Relaxed structures from a DFT study of the aqueous cleavage of the Si-N bond of Si(NH2)2F-NHSiH3 (a cluster model of silicon nitride) by HF; no further explicit waters

They can include metastable forms and fragments. Learned potentials proposed many of the starting structures.

The reactants' complex (2 F, 9 H, 3 N and 2 Si atoms, singlet), relaxed in B3LYP-D4 in a continuum of water:
16
pbc="F F F"
N -1.532 0.17 -0.583
Si -0.006 0.723 -0.137
N 1.076 0.264 -1.431
F 0.201 2.336 -0.115
N 0.34 0.205 1.445
Si -0.131 -1.271 2.237
F 0.24 0.969 -3.696
H -2.322 0.179 0.058
H -1.83 0.111 -1.554
H 1.209 -0.749 -1.511
H 2.009 0.68 -1.357
H 0.946 0.816 1.996
H -0.026 -2.411 1.293
H -1.53 -1.225 2.735
H 0.778 -1.481 3.389
H 0.578 0.685 -2.772

The products' complex (2 F, 9 H, 3 N and 2 Si atoms, singlet), relaxed in B3LYP-D4 in a continuum of water:
16
pbc="F F F"
N 2.021 -0.966 -0.613
Si 1.92 0.663 -0.225
N 0.92 0.95 1.083
F 1.531 1.402 -1.614
N -1.713 -0.643 0.933
Si -2.327 -0.14 -0.608
F 3.323 1.401 0.111
H 2.284 -1.293 -1.54
H 2.138 -1.684 0.099
H 0.011 0.475 1.164
H 0.993 1.788 1.656
H -1.344 -1.592 1.006
H -2.679 1.297 -0.506
H -1.252 -0.332 -1.611
H -3.533 -0.875 -1.086
H -2.293 -0.451 1.752

An intermediate (2 F, 9 H, 3 N and 2 Si atoms, singlet), relaxed in B3LYP-D4 in a continuum of water:
16
pbc="F F F"
N 0.261 -1.077 1.707
Si -0.398 -0.636 -0.128
N -1.98 -0.504 0.507
F 0.126 -2.153 -0.534
N 0.794 0.611 -0.26
Si 1.053 1.64 -1.624
F -0.931 -0.361 -1.723
H -0.227 -1.888 2.1
H 1.258 -1.316 1.707
H -2.222 -0.534 1.493
H 0.144 -0.311 2.379
H 1.396 0.805 0.538
H 2.15 2.575 -1.257
H -0.137 2.455 -1.983
H 1.473 0.905 -2.846
H -2.759 -0.211 -0.075

An intermediate (2 F, 9 H, 3 N and 2 Si atoms, singlet), relaxed in B3LYP-D4 in a continuum of water:
16
pbc="F F F"
N -0.979 -1.633 0.378
Si -0.194 -0.864 -0.931
N 1.446 -0.382 -1.053
F 0.078 -2.327 -1.737
N -0.588 0.951 -0.008
Si 0.331 1.444 1.458
F -1.198 -0.306 -2.122
H -1.367 -1.186 1.201
H -1.032 -2.645 0.428
H 1.788 0.569 -0.959
H 2.096 -0.958 -1.581
H -1.597 0.949 0.185
H 0.434 0.274 2.352
H 1.657 1.903 1.001
H -0.397 2.545 2.127
H -0.477 1.665 -0.739
